Relaxed structures from a DFT study of the reaction O-H* + SiH4 → O-SiH3* + H2 (first ligand exchange) on α-cristobalite SiO2(101) with 4.9 single silanols per nm²

They can include metastable forms and reference structures, such as a clean host or a free molecule. Learned potentials proposed many of the starting structures, and made any amorphous part.

A slab (H18O64Si33), relaxed in r2SCAN+rVV10 with the first 40 atoms held:
115
Lattice="12.8567 0 0 -2.0524 12.6918 0 0 0 27.5" pbc="T T F"
H 7.08 2.814 6
H 3.353 5.987 6
H -0.375 9.16 6
H 8.755 12.333 6
H 1.73 0.184 6.474
H 10.859 3.357 6.474
H 7.132 6.53 6.474
H 3.405 9.703 6.474
O 5.86 1.102 7.332
O 2.133 4.275 7.332
O 11.262 7.448 7.332
O 7.535 10.621 7.332
Si 6.589 2.542 7.355
Si 2.862 5.715 7.355
Si -0.866 8.888 7.355
Si 8.264 12.061 7.355
Si 2.254 0.294 7.843
O 9.266 0.518 7.774
Si 11.383 3.467 7.843
O 5.539 3.691 7.774
Si 7.656 6.64 7.843
O 1.812 6.864 7.774
Si 3.929 9.813 7.843
O 10.942 10.037 7.774
O 0 2.816 7.898
O 9.129 5.989 7.898
O 5.402 9.162 7.898
O 1.675 12.335 7.898
Si 5.232 0.017 8.345
O 2.383 1.84 8.29
Si 1.505 3.19 8.345
O 11.512 5.013 8.29
Si 10.634 6.363 8.345
O 7.785 8.186 8.29
Si 6.907 9.536 8.345
O 4.058 11.358 8.29
O 7.806 2.577 8.414
O 4.078 5.75 8.414
O 0.351 8.923 8.414
O 9.48 12.096 8.414
Si 9.108 1.721 8.85
Si 10.776 11.238 8.85
O 10.408 2.677 8.863
Si 5.378 4.891 8.854
O 6.679 5.848 8.863
Si 1.65 8.066 8.856
O 2.953 9.021 8.864
O -0.774 12.188 8.866
O 5.262 0.631 9.837
O 1.534 3.832 9.823
O 10.666 7.012 9.819
O 6.911 10.17 9.829
O 8.936 1.152 10.35
O 5.19 4.305 10.348
O 10.536 10.666 10.34
O 1.456 7.512 10.363
O 0.114 2.141 11.237
O 9.186 5.355 11.209
Si 4.603 0.401 11.287
Si 0.873 3.572 11.266
Si 9.984 6.763 11.253
O 5.457 8.54 11.287
Si 6.258 9.948 11.286
O 1.735 11.692 11.281
O 3.595 1.623 11.603
O -0.161 4.765 11.603
O 8.972 7.971 11.589
O 5.265 11.175 11.626
Si 9.42 1.386 11.878
Si 5.668 4.527 11.881
Si 1.923 7.694 11.905
Si 11.045 10.847 11.865
O -0.342 10.202 12.017
O 10.885 0.764 12.137
O 7.143 3.921 12.13
O 3.396 7.087 12.136
O 9.544 2.955 12.239
O 5.779 6.097 12.233
O 2.02 9.253 12.334
O -1.664 12.406 12.265
O 5.752 0.412 12.425
Si 12.438 1.108 12.376
O 2.033 3.603 12.394
Si 8.686 4.317 12.357
O 11.141 6.759 12.385
Si 4.941 7.468 12.395
O 7.435 9.959 12.394
Si 1.175 10.627 12.362
Si 3.357 2.743 12.75
Si -0.399 5.892 12.744
O 8.354 0.638 12.828
O 4.623 3.745 12.839
O 0.872 6.888 12.837
Si 8.741 9.079 12.751
O 10.02 10.068 12.843
Si 5.061 12.297 12.778
O -0.181 1.793 13.837
O 8.912 5.015 13.814
O 1.314 11.365 13.813
O 5.128 8.084 13.885
H 0.728 1.761 14.166
O 3.01 2.011 14.164
H 9.815 4.966 14.159
O -0.755 5.174 14.162
H 6.033 8.182 14.206
O 8.402 8.339 14.16
O 4.927 11.607 14.212
H 3.396 1.14 14.311
H -0.382 4.3 14.324
H 8.707 7.431 14.269
H 1.548 10.809 14.561
H 3.267 10.032 15.361
Si 4.452 10.899 15.595
H 5.553 10.078 16.142
H 4.071 11.951 16.567
